Relaxed structures from a DFT study of the etch step *Al + *NH2 + HCl(g) + H2O(g) → *Al-Cl + H2O(g) + NH3(g) (HCl turning NH2 into NH3, with H2O as the proton's relay) on AlN(0001), with NH2 on three in four of the top Al atoms and NH3 on the rest

They can include metastable forms and reference structures, such as a clean host or a free molecule. Learned potentials proposed many of the starting structures, and made any amorphous part.

A slab (Al48H36N60), relaxed in r2SCAN+rVV10 with the first 57 atoms held:
144
Lattice="10.7517 0 0 -5.3759 9.3113 0 0 0 27.5" pbc="T T F"
H 1.787 0.009 6
H -0.886 1.552 6
H 1.786 3.095 6
H 7.163 3.113 6
H 4.49 4.656 6
H 1.787 6.216 6
H 7.163 6.199 6
H -0.885 7.759 6
H 1.787 9.303 6
N 7.169 0.002 7.022
N 4.48 1.552 7.023
N 9.854 1.552 7.022
N 1.793 3.106 7.022
N 7.169 3.103 7.022
N -0.896 4.656 7.023
N 4.478 4.656 7.022
N -3.583 6.209 7.023
N 1.793 6.206 7.022
N -0.897 7.76 7.023
N 4.48 7.759 7.023
N -3.583 9.31 7.023
Al 3.621 0.063 7.587
Al 0.896 1.552 7.617
Al 6.199 1.552 7.587
Al 3.62 3.041 7.587
Al -1.755 3.167 7.587
Al 0.823 4.656 7.587
Al 6.272 4.656 7.617
Al -1.755 6.144 7.587
Al 3.62 6.271 7.587
Al 0.896 7.76 7.617
Al 6.199 7.759 7.587
Al 3.621 9.248 7.587
N 3.584 0 9.482
N 8.96 0 9.482
N 0.896 1.552 9.482
N 6.272 1.552 9.482
N -1.792 3.104 9.482
N 3.584 3.104 9.482
N 0.896 4.656 9.482
N 6.272 4.656 9.482
N -1.792 6.207 9.482
N 3.584 6.207 9.482
N -4.48 7.759 9.482
N 0.896 7.759 9.482
Al 1.792 0 10.07
Al 7.168 0 10.07
Al -0.896 1.552 10.07
Al 4.48 1.552 10.07
Al 1.792 3.104 10.07
Al 7.168 3.104 10.07
Al -0.896 4.656 10.07
Al 4.48 4.656 10.07
Al -3.584 6.207 10.07
Al 1.792 6.207 10.07
Al -0.896 7.759 10.07
Al 4.48 7.759 10.07
N 1.79 0.007 11.946
N 7.162 6.203 11.946
N -0.889 7.757 11.946
N -0.892 1.549 11.951
N 4.481 1.553 11.958
N 1.787 3.104 11.952
N 7.17 3.108 11.952
N -0.895 4.654 11.958
N 4.483 4.651 11.951
N 1.794 6.212 11.952
N 4.478 7.759 11.959
N 1.787 9.31 11.951
Al 8.953 0.003 12.567
Al 0.895 1.554 12.581
Al 6.278 1.556 12.567
Al 3.576 3.106 12.568
Al 8.961 3.096 12.567
Al 0.902 4.661 12.567
Al 6.271 4.654 12.581
Al -1.798 6.211 12.553
Al 3.586 6.199 12.567
Al -4.473 7.762 12.553
Al 0.897 7.759 12.582
Al -1.793 9.304 12.553
N -1.805 6.212 14.428
N -4.469 7.768 14.428
N -1.79 9.298 14.428
N 0.894 1.553 14.461
N 6.274 1.564 14.452
N -1.783 3.095 14.452
N 3.563 3.099 14.453
N 0.902 4.676 14.453
N 6.271 4.654 14.461
N 3.599 6.192 14.453
N 0.897 7.76 14.461
N 3.572 9.308 14.452
Al 4.472 1.544 14.969
Al -0.899 4.665 14.97
Al 4.491 7.758 14.97
Al 1.801 0.005 15.063
Al 7.154 0.005 15.089
Al 9.858 1.538 15.09
Al 1.767 3.11 15.083
Al 7.179 3.113 15.088
Al 4.488 4.631 15.086
Al 1.81 6.226 15.085
Al 7.159 6.213 15.063
Al -0.898 7.749 15.064
N 1.876 0.099 16.923
N 7.003 0.058 16.933
N 9.888 1.382 16.933
N 4.422 1.465 16.9
N 1.58 3.165 16.926
N 7.299 3.219 16.932
N 4.531 4.436 16.929
N -0.942 4.753 16.9
N 7.033 6.232 16.924
N 1.951 6.361 16.928
N -0.852 7.635 16.924
N 4.584 7.75 16.9
H 1.028 0.567 17.241
H 5.21 0.883 17.21
H 3.518 1.023 17.175
H -1.841 4.36 17.209
H 7.057 5.265 17.244
H -0.875 5.758 17.171
H 5.422 7.187 17.17
H -0.025 8.139 17.243
H 4.696 8.723 17.212
H 4.518 2.415 17.27
H -0.166 4.198 17.271
H 3.714 7.357 17.269
H 7.172 0.924 17.42
H 9.052 1.099 17.421
H 7.96 2.634 17.42
H 1.786 4.036 17.393
H 3.669 4.184 17.393
H 2.598 5.747 17.403
H -2.939 6.666 17.403
H -1.616 8.1 17.401
H -3.526 8.515 17.397
H -0.359 2.078 17.467
H 1.891 2.397 17.506
H 6.442 3.311 17.463
H 5.037 5.096 17.506
H 1.129 6.483 17.504
H 1.98 8.586 17.467

A slab (Al48ClH39N60O), relaxed in r2SCAN+rVV10 with the first 57 atoms held:
149
Lattice="10.7517 0 0 -5.3759 9.3113 0 0 0 27.5" pbc="T T F"
H 1.787 0.009 6
H -0.886 1.552 6
H 1.786 3.095 6
H 7.163 3.113 6
H 4.49 4.656 6
H 1.787 6.216 6
H 7.163 6.199 6
H -0.885 7.759 6
H 1.787 9.303 6
N 7.169 0.002 7.022
N 4.48 1.552 7.023
N 9.854 1.552 7.022
N 1.793 3.106 7.022
N 7.169 3.103 7.022
N -0.896 4.656 7.023
N 4.478 4.656 7.022
N -3.583 6.209 7.023
N 1.793 6.206 7.022
N -0.897 7.76 7.023
N 4.48 7.759 7.023
N -3.583 9.31 7.023
Al 3.621 0.063 7.587
Al 0.896 1.552 7.617
Al 6.199 1.552 7.587
Al 3.62 3.041 7.587
Al -1.755 3.167 7.587
Al 0.823 4.656 7.587
Al 6.272 4.656 7.617
Al -1.755 6.144 7.587
Al 3.62 6.271 7.587
Al 0.896 7.76 7.617
Al 6.199 7.759 7.587
Al 3.621 9.248 7.587
N 3.584 0 9.482
N 8.96 0 9.482
N 0.896 1.552 9.482
N 6.272 1.552 9.482
N -1.792 3.104 9.482
N 3.584 3.104 9.482
N 0.896 4.656 9.482
N 6.272 4.656 9.482
N -1.792 6.207 9.482
N 3.584 6.207 9.482
N -4.48 7.759 9.482
N 0.896 7.759 9.482
Al 1.792 0 10.07
Al 7.168 0 10.07
Al -0.896 1.552 10.07
Al 4.48 1.552 10.07
Al 1.792 3.104 10.07
Al 7.168 3.104 10.07
Al -0.896 4.656 10.07
Al 4.48 4.656 10.07
Al -3.584 6.207 10.07
Al 1.792 6.207 10.07
Al -0.896 7.759 10.07
Al 4.48 7.759 10.07
N 1.791 0.006 11.948
N 1.787 3.101 11.949
N 1.795 6.213 11.949
N 7.162 6.204 11.949
N -0.89 7.758 11.946
N -0.893 1.548 11.952
N 4.481 1.554 11.959
N 7.168 3.108 11.952
N -0.896 4.654 11.958
N 4.484 4.652 11.951
N 4.479 7.76 11.958
N 1.788 9.31 11.952
Al 8.954 0.002 12.57
Al 0.894 1.553 12.583
Al 6.278 1.556 12.57
Al 3.576 3.108 12.567
Al 8.959 3.095 12.565
Al 0.904 4.66 12.56
Al 6.271 4.655 12.585
Al -1.798 6.213 12.552
Al 3.587 6.2 12.565
Al -4.475 7.763 12.558
Al 0.898 7.759 12.579
Al -1.793 9.306 12.555
N -1.784 3.095 14.449
N 0.902 4.672 14.438
N -1.801 6.213 14.431
N 3.599 6.194 14.448
N -4.471 7.768 14.434
N -1.788 9.3 14.434
N 0.894 1.553 14.462
N 6.276 1.563 14.455
N 3.565 3.102 14.45
N 6.271 4.656 14.466
N 0.894 7.757 14.456
N 3.573 9.306 14.455
Al 4.476 1.55 14.973
Al -0.895 4.661 14.954
Al 4.486 7.756 14.984
Al 1.798 0.007 15.067
Al 9.855 1.538 15.095
Al 1.767 3.111 15.081
Al 7.18 3.115 15.092
Al 4.483 4.637 15.088
Al 1.811 6.22 15.075
Al 7.16 6.215 15.068
Al -0.895 7.747 15.053
Al 1.781 9.31 15.09
N 1.886 0.116 16.927
N 6.991 0.079 16.93
N 9.884 1.404 16.937
N 4.406 1.549 16.908
N 1.57 3.213 16.919
N 7.301 3.235 16.937
N 4.536 4.474 16.933
N -0.938 4.739 16.89
N 1.891 6.327 16.898
N 7.064 6.252 16.928
N -0.858 7.751 16.947
N 4.603 7.776 16.914
H -0.033 8.347 17.119
H 1.069 0.633 17.246
H 3.506 1.109 17.19
H 4.48 2.526 17.224
H -0.152 4.182 17.245
H -1.841 4.344 17.191
H -0.866 5.723 17.173
H 5.435 7.212 17.188
H 4.737 8.753 17.208
H 5.188 1.004 17.279
H 1.768 4.128 17.307
H 7.107 5.294 17.27
H -1.635 8.323 17.271
H 7.122 0.985 17.358
H 7.952 2.644 17.434
H 3.664 4.328 17.422
H -2.925 6.723 17.4
H 3.757 7.416 17.352
H -3.554 8.55 17.43
H 9.076 1.102 17.46
H -0.337 2.082 17.468
H 1.921 2.503 17.546
H 6.45 3.348 17.473
H 5.098 5.117 17.476
H 2.593 5.914 17.49
H 1.148 6.676 17.48
H 2.014 8.686 17.536
H -0.55 7.216 18.595
O -0.271 7.101 19.553
H -0.478 6.196 19.805
H 1.219 7.402 19.799
Cl 2.541 7.67 20.008

A slab (Al48ClH39N60O), relaxed in r2SCAN+rVV10 with the first 57 atoms held:
149
Lattice="10.7517 0 0 -5.3759 9.3113 0 0 0 27.5" pbc="T T F"
H 1.787 0.009 6
H -0.886 1.552 6
H 1.786 3.095 6
H 7.163 3.113 6
H 4.49 4.656 6
H 1.787 6.216 6
H 7.163 6.199 6
H -0.885 7.759 6
H 1.787 9.303 6
N 7.169 0.002 7.022
N 4.48 1.552 7.023
N 9.854 1.552 7.022
N 1.793 3.106 7.022
N 7.169 3.103 7.022
N -0.896 4.656 7.023
N 4.478 4.656 7.022
N -3.583 6.209 7.023
N 1.793 6.206 7.022
N -0.897 7.76 7.023
N 4.48 7.759 7.023
N -3.583 9.31 7.023
Al 3.621 0.063 7.587
Al 0.896 1.552 7.617
Al 6.199 1.552 7.587
Al 3.62 3.041 7.587
Al -1.755 3.167 7.587
Al 0.823 4.656 7.587
Al 6.272 4.656 7.617
Al -1.755 6.144 7.587
Al 3.62 6.271 7.587
Al 0.896 7.76 7.617
Al 6.199 7.759 7.587
Al 3.621 9.248 7.587
N 3.584 0 9.482
N 8.96 0 9.482
N 0.896 1.552 9.482
N 6.272 1.552 9.482
N -1.792 3.104 9.482
N 3.584 3.104 9.482
N 0.896 4.656 9.482
N 6.272 4.656 9.482
N -1.792 6.207 9.482
N 3.584 6.207 9.482
N -4.48 7.759 9.482
N 0.896 7.759 9.482
Al 1.792 0 10.07
Al 7.168 0 10.07
Al -0.896 1.552 10.07
Al 4.48 1.552 10.07
Al 1.792 3.104 10.07
Al 7.168 3.104 10.07
Al -0.896 4.656 10.07
Al 4.48 4.656 10.07
Al -3.584 6.207 10.07
Al 1.792 6.207 10.07
Al -0.896 7.759 10.07
Al 4.48 7.759 10.07
N 1.791 0.008 11.946
N 7.163 6.203 11.947
N -0.89 7.756 11.947
N 7.162 -0.001 11.95
N -0.892 1.551 11.95
N 4.48 1.553 11.958
N 1.787 3.103 11.952
N 7.168 3.108 11.952
N 4.483 4.65 11.95
N -0.894 4.655 11.959
N 1.793 6.213 11.95
N 4.478 7.759 11.957
Al -4.472 7.763 12.55
Al 8.952 0.006 12.561
Al 0.896 1.554 12.584
Al 6.277 1.556 12.569
Al 3.576 3.105 12.569
Al 8.96 3.097 12.567
Al 0.904 4.661 12.568
Al 6.27 4.654 12.581
Al -1.797 6.211 12.557
Al 3.585 6.197 12.562
Al 0.897 7.76 12.584
Al -1.792 9.304 12.556
N 8.947 0 14.442
N -1.808 6.21 14.435
N 3.599 6.191 14.445
N -4.471 7.768 14.426
N -1.788 9.297 14.431
N 0.895 1.554 14.462
N 6.275 1.564 14.454
N -1.784 3.096 14.452
N 3.567 3.098 14.454
N 0.904 4.675 14.452
N 6.27 4.656 14.46
N 0.898 7.76 14.461
Al 4.484 7.761 14.946
Al 4.475 1.542 14.981
Al -0.897 4.662 14.973
Al 1.803 0.005 15.069
Al 7.157 0.006 15.09
Al 9.859 1.538 15.087
Al 1.772 3.11 15.092
Al 7.178 3.113 15.088
Al 4.486 4.631 15.084
Al 1.811 6.227 15.084
Al 7.153 6.216 15.052
Al -0.897 7.75 15.072
N 1.879 0.134 16.909
N 7.033 0.06 16.931
N 9.888 1.374 16.93
N 4.425 1.456 16.91
N 1.597 3.163 16.934
N 7.306 3.231 16.931
N 4.548 4.451 16.923
N -0.88 4.724 16.905
N 7.109 6.201 16.943
N 2.001 6.359 16.922
N -0.791 7.607 16.918
N 4.571 7.777 16.877
H 5.408 7.246 17.146
H 5.184 0.846 17.233
H 3.503 1.048 17.176
H -0.091 4.152 17.231
H 7.21 5.199 17.155
H -0.778 5.725 17.18
H 3.703 7.36 17.234
H 0.053 8.094 17.214
H 4.664 8.763 17.169
H 1.012 0.511 17.282
H 4.544 2.396 17.292
H -1.759 4.343 17.266
H 2.659 5.717 17.343
H -2.773 6.609 17.275
H 7.146 0.93 17.429
H 9.039 1.123 17.415
H 7.985 2.664 17.416
H 1.832 4.009 17.433
H 3.723 4.158 17.426
H -0.335 2.048 17.47
H 1.874 2.362 17.486
H 6.458 3.301 17.478
H 5.105 5.041 17.524
H 1.197 6.453 17.528
H 1.997 8.598 17.486
H -3.258 8.666 17.504
H -1.493 7.963 17.554
H 6.49 6.455 18.543
O 6.318 6.549 19.533
H 5.506 7.055 19.629
H -3.289 7.477 19.922
Cl -2.242 8.335 20.124

A slab (Al48ClH34N59), relaxed in r2SCAN+rVV10 with the first 57 atoms held:
142
Lattice="10.7517 0 0 -5.3759 9.3113 0 0 0 27.5" pbc="T T F"
H 1.787 0.009 6
H -0.886 1.552 6
H 1.786 3.095 6
H 7.163 3.113 6
H 4.49 4.656 6
H 1.787 6.216 6
H 7.163 6.199 6
H -0.885 7.759 6
H 1.787 9.303 6
N 7.169 0.002 7.022
N 4.48 1.552 7.023
N 9.854 1.552 7.022
N 1.793 3.106 7.022
N 7.169 3.103 7.022
N -0.896 4.656 7.023
N 4.478 4.656 7.022
N -3.583 6.209 7.023
N 1.793 6.206 7.022
N -0.897 7.76 7.023
N 4.48 7.759 7.023
N -3.583 9.31 7.023
Al 3.621 0.063 7.587
Al 0.896 1.552 7.617
Al 6.199 1.552 7.587
Al 3.62 3.041 7.587
Al -1.755 3.167 7.587
Al 0.823 4.656 7.587
Al 6.272 4.656 7.617
Al -1.755 6.144 7.587
Al 3.62 6.271 7.587
Al 0.896 7.76 7.617
Al 6.199 7.759 7.587
Al 3.621 9.248 7.587
N 3.584 0 9.482
N 8.96 0 9.482
N 0.896 1.552 9.482
N 6.272 1.552 9.482
N -1.792 3.104 9.482
N 3.584 3.104 9.482
N 0.896 4.656 9.482
N 6.272 4.656 9.482
N -1.792 6.207 9.482
N 3.584 6.207 9.482
N -4.48 7.759 9.482
N 0.896 7.759 9.482
Al 1.792 0 10.07
Al 7.168 0 10.07
Al -0.896 1.552 10.07
Al 4.48 1.552 10.07
Al 1.792 3.104 10.07
Al 7.168 3.104 10.07
Al -0.896 4.656 10.07
Al 4.48 4.656 10.07
Al -3.584 6.207 10.07
Al 1.792 6.207 10.07
Al -0.896 7.759 10.07
Al 4.48 7.759 10.07
N 1.793 0.006 11.95
N -0.89 1.55 11.945
N 7.165 3.109 11.945
N 1.788 9.305 11.946
N 4.477 1.552 11.957
N 1.788 3.104 11.953
N -0.895 4.658 11.958
N 4.482 4.653 11.951
N 1.793 6.211 11.954
N 7.164 6.205 11.951
N -0.892 7.757 11.959
N 4.482 7.757 11.957
Al 8.957 0.003 12.555
Al 0.896 1.554 12.582
Al 6.277 1.552 12.554
Al 3.577 3.108 12.57
Al 8.958 3.097 12.553
Al 0.901 4.659 12.573
Al 6.269 4.656 12.58
Al -1.801 6.206 12.561
Al 3.586 6.201 12.57
Al -4.473 7.764 12.566
Al 0.903 7.758 12.58
Al -1.795 9.31 12.56
N 8.953 0.003 14.428
N 6.279 1.551 14.424
N 8.959 3.095 14.425
N -4.469 7.776 14.445
N 0.896 1.555 14.456
N 3.572 3.098 14.454
N 0.895 4.67 14.458
N 6.27 4.656 14.456
N -1.804 6.207 14.457
N 3.594 6.2 14.453
N 0.894 7.758 14.469
N -1.783 9.301 14.452
Al 4.493 1.554 14.983
Al -0.904 4.644 14.985
Al -0.895 7.75 15
Al 4.483 7.768 14.98
Al 1.797 0.02 15.092
Al 7.173 0.007 15.082
Al 9.854 1.545 15.064
Al 1.777 3.108 15.095
Al 7.17 3.103 15.059
Al 4.483 4.641 15.091
Al 1.809 6.214 15.102
Al 7.139 6.211 15.089
N 7.133 0.099 16.932
N 1.905 0.185 16.923
N 4.579 1.537 16.912
N 9.901 1.454 16.92
N 1.624 3.175 16.934
N 7.244 3.15 16.918
N -1.012 4.536 16.916
N 4.516 4.485 16.932
N 6.957 6.217 16.93
N 1.953 6.293 16.933
N 4.503 7.837 16.907
H -1.903 4.023 17.14
H 5.423 1.008 17.207
H -0.038 1.982 17.232
H 4.661 2.512 17.222
H -0.201 3.995 17.24
H 5.311 7.285 17.236
H 3.615 7.447 17.245
Cl -0.879 7.71 17.238
H 4.574 8.833 17.188
H 3.718 1.115 17.278
H 7.207 2.218 17.322
H 6.395 3.598 17.257
H 1.525 8.518 17.349
H 1.049 0.39 17.42
H 8.015 0.362 17.354
H 9.124 1.891 17.401
H 1.781 4.056 17.401
H 3.682 4.189 17.418
H 7.163 5.336 17.386
H -1.024 5.446 17.37
H 2.664 5.741 17.387
H -3.239 6.909 17.414
H 1.978 2.404 17.485
H 5.018 5.171 17.48
H -2.965 8.804 17.455
H 1.179 6.445 17.561

A slab (Al48ClH34N59), relaxed in r2SCAN+rVV10 with the first 57 atoms held:
142
Lattice="10.7517 0 0 -5.3759 9.3113 0 0 0 27.5" pbc="T T F"
H 1.787 0.009 6
H -0.886 1.552 6
H 1.786 3.095 6
H 7.163 3.113 6
H 4.49 4.656 6
H 1.787 6.216 6
H 7.163 6.199 6
H -0.885 7.759 6
H 1.787 9.303 6
N 7.169 0.002 7.022
N 4.48 1.552 7.023
N 9.854 1.552 7.022
N 1.793 3.106 7.022
N 7.169 3.103 7.022
N -0.896 4.656 7.023
N 4.478 4.656 7.022
N -3.583 6.209 7.023
N 1.793 6.206 7.022
N -0.897 7.76 7.023
N 4.48 7.759 7.023
N -3.583 9.31 7.023
Al 3.621 0.063 7.587
Al 0.896 1.552 7.617
Al 6.199 1.552 7.587
Al 3.62 3.041 7.587
Al -1.755 3.167 7.587
Al 0.823 4.656 7.587
Al 6.272 4.656 7.617
Al -1.755 6.144 7.587
Al 3.62 6.271 7.587
Al 0.896 7.76 7.617
Al 6.199 7.759 7.587
Al 3.621 9.248 7.587
N 3.584 0 9.482
N 8.96 0 9.482
N 0.896 1.552 9.482
N 6.272 1.552 9.482
N -1.792 3.104 9.482
N 3.584 3.104 9.482
N 0.896 4.656 9.482
N 6.272 4.656 9.482
N -1.792 6.207 9.482
N 3.584 6.207 9.482
N -4.48 7.759 9.482
N 0.896 7.759 9.482
Al 1.792 0 10.07
Al 7.168 0 10.07
Al -0.896 1.552 10.07
Al 4.48 1.552 10.07
Al 1.792 3.104 10.07
Al 7.168 3.104 10.07
Al -0.896 4.656 10.07
Al 4.48 4.656 10.07
Al -3.584 6.207 10.07
Al 1.792 6.207 10.07
Al -0.896 7.759 10.07
Al 4.48 7.759 10.07
N 1.793 0.006 11.948
N -0.893 1.548 11.947
N 1.786 3.104 11.949
N 7.168 3.108 11.949
N 1.787 9.308 11.949
N 4.479 1.553 11.959
N -0.897 4.657 11.959
N 4.483 4.651 11.95
N 1.795 6.214 11.952
N 7.164 6.204 11.95
N -0.89 7.756 11.955
N 4.481 7.758 11.956
Al 8.955 0.002 12.564
Al 0.894 1.554 12.578
Al 6.279 1.555 12.564
Al 3.574 3.108 12.566
Al 8.96 3.094 12.562
Al 0.902 4.662 12.565
Al 6.27 4.653 12.582
Al -1.8 6.208 12.559
Al 3.588 6.199 12.568
Al -4.474 7.764 12.561
Al 0.903 7.76 12.581
Al -1.794 9.308 12.555
N 6.275 1.562 14.443
N -1.785 3.093 14.44
N 3.561 3.099 14.449
N 0.897 4.677 14.446
N -4.47 7.773 14.437
N -1.784 9.298 14.443
N 3.571 9.307 14.439
N 0.895 1.555 14.45
N 6.27 4.652 14.458
N -1.803 6.214 14.453
N 3.597 6.193 14.45
N 0.897 7.759 14.469
Al 4.481 1.555 14.972
Al -0.9 4.653 14.972
Al -0.892 7.755 15.007
Al 4.484 7.762 14.979
Al 1.795 0.014 15.079
Al 7.162 0.014 15.102
Al 9.861 1.535 15.083
Al 1.764 3.11 15.084
Al 7.178 3.109 15.079
Al 4.484 4.632 15.087
Al 1.812 6.216 15.089
Al 7.141 6.212 15.085
N 7.129 0.067 16.926
N 1.874 0.2 16.914
N 9.855 1.347 16.914
N 4.404 1.517 16.897
N 1.549 3.182 16.919
N 7.289 3.203 16.925
N 4.521 4.432 16.927
N -0.961 4.581 16.901
N 6.954 6.2 16.926
N 1.949 6.327 16.922
N 4.544 7.755 16.903
H 3.458 1.157 17.151
H 4.56 2.473 17.24
H -0.164 3.986 17.185
H -1.869 4.146 17.153
H 5.351 7.161 17.187
H 4.677 8.725 17.213
H 0.974 0.492 17.285
H 5.11 0.876 17.257
H 8.989 0.997 17.312
H 7.12 5.268 17.295
H -0.898 5.495 17.344
H 3.649 7.405 17.257
Cl -0.93 7.71 17.253
H 7.836 2.506 17.408
H 6.422 3.37 17.421
H 1.774 4.042 17.399
H 3.663 4.189 17.402
H 2.626 5.753 17.401
H -3.174 6.813 17.434
H 6.958 0.877 17.496
H -0.45 2.015 17.525
H 1.815 2.384 17.481
H 5.042 5.098 17.483
H 1.158 6.495 17.527
H 1.672 8.533 17.467
H -3.149 8.762 17.491

A slab (Al48ClH34N59), relaxed in r2SCAN+rVV10 with the first 57 atoms held:
142
Lattice="10.7517 0 0 -5.3759 9.3113 0 0 0 27.5" pbc="T T F"
H 1.787 0.009 6
H -0.886 1.552 6
H 1.786 3.095 6
H 7.163 3.113 6
H 4.49 4.656 6
H 1.787 6.216 6
H 7.163 6.199 6
H -0.885 7.759 6
H 1.787 9.303 6
N 7.169 0.002 7.022
N 4.48 1.552 7.023
N 9.854 1.552 7.022
N 1.793 3.106 7.022
N 7.169 3.103 7.022
N -0.896 4.656 7.023
N 4.478 4.656 7.022
N -3.583 6.209 7.023
N 1.793 6.206 7.022
N -0.897 7.76 7.023
N 4.48 7.759 7.023
N -3.583 9.31 7.023
Al 3.621 0.063 7.587
Al 0.896 1.552 7.617
Al 6.199 1.552 7.587
Al 3.62 3.041 7.587
Al -1.755 3.167 7.587
Al 0.823 4.656 7.587
Al 6.272 4.656 7.617
Al -1.755 6.144 7.587
Al 3.62 6.271 7.587
Al 0.896 7.76 7.617
Al 6.199 7.759 7.587
Al 3.621 9.248 7.587
N 3.584 0 9.482
N 8.96 0 9.482
N 0.896 1.552 9.482
N 6.272 1.552 9.482
N -1.792 3.104 9.482
N 3.584 3.104 9.482
N 0.896 4.656 9.482
N 6.272 4.656 9.482
N -1.792 6.207 9.482
N 3.584 6.207 9.482
N -4.48 7.759 9.482
N 0.896 7.759 9.482
Al 1.792 0 10.07
Al 7.168 0 10.07
Al -0.896 1.552 10.07
Al 4.48 1.552 10.07
Al 1.792 3.104 10.07
Al 7.168 3.104 10.07
Al -0.896 4.656 10.07
Al 4.48 4.656 10.07
Al -3.584 6.207 10.07
Al 1.792 6.207 10.07
Al -0.896 7.759 10.07
Al 4.48 7.759 10.07
N 1.791 0.006 11.949
N -0.89 1.551 11.945
N 7.166 3.109 11.947
N 1.79 9.305 11.948
N 4.478 1.552 11.956
N 1.789 3.104 11.951
N -0.897 4.657 11.959
N 4.482 4.653 11.95
N 1.793 6.212 11.952
N 7.165 6.204 11.951
N -0.892 7.758 11.958
N 4.482 7.757 11.957
Al 3.579 0.001 12.56
Al 8.96 0.005 12.559
Al 0.895 1.554 12.582
Al 6.277 1.552 12.555
Al 3.579 3.107 12.569
Al 8.959 3.094 12.558
Al 0.901 4.659 12.567
Al 6.269 4.655 12.579
Al -1.8 6.208 12.561
Al 3.585 6.201 12.568
Al -4.473 7.763 12.564
Al 0.901 7.758 12.58
N 8.962 0.006 14.433
N 6.278 1.55 14.426
N 8.959 3.096 14.435
N 0.895 4.668 14.449
N -4.471 7.766 14.443
N 0.895 1.556 14.455
N 3.576 3.099 14.452
N 6.268 4.655 14.455
N -1.803 6.211 14.457
N 3.591 6.199 14.451
N 0.891 7.756 14.47
N -1.793 9.306 14.452
Al 4.489 1.552 14.989
Al -0.899 4.647 14.978
Al -0.9 7.758 15.005
Al 4.481 7.767 14.978
Al 1.777 0.009 15.091
Al 7.175 0.003 15.08
Al -0.895 1.556 15.091
Al 1.782 3.103 15.085
Al 7.169 3.102 15.059
Al 4.483 4.64 15.09
Al 1.805 6.21 15.1
Al 7.141 6.206 15.084
N 1.65 0.086 16.919
N 7.136 0.096 16.927
N 4.64 1.488 16.917
N 9.832 1.539 16.929
N 1.786 3.09 16.939
N 7.246 3.171 16.918
N 4.482 4.459 16.926
N -1.048 4.585 16.913
N 6.967 6.219 16.93
N 1.933 6.27 16.936
N 4.482 7.743 16.907
H 5.547 1.008 17.148
H -1.965 4.101 17.12
H 6.364 3.562 17.249
H 5.311 7.193 17.204
H 3.594 7.326 17.217
Cl -0.905 7.734 17.246
H 8.033 0.428 17.274
H 7.292 2.25 17.343
H 4.657 2.45 17.263
H 0.998 2.576 17.314
H -0.29 4.028 17.296
H 1.736 4.018 17.343
H -1.042 5.508 17.343
H 4.557 8.693 17.265
H 1.945 0.949 17.361
H 3.875 0.985 17.355
H -0.141 1.105 17.409
H 3.673 4.047 17.374
H 7.049 5.302 17.352
H 2.596 5.666 17.4
H -3.102 6.789 17.413
H 1.588 8.518 17.376
H 4.912 5.137 17.538
H 1.155 6.464 17.547
H -3.441 8.635 17.513
H 9.275 2.1 17.552
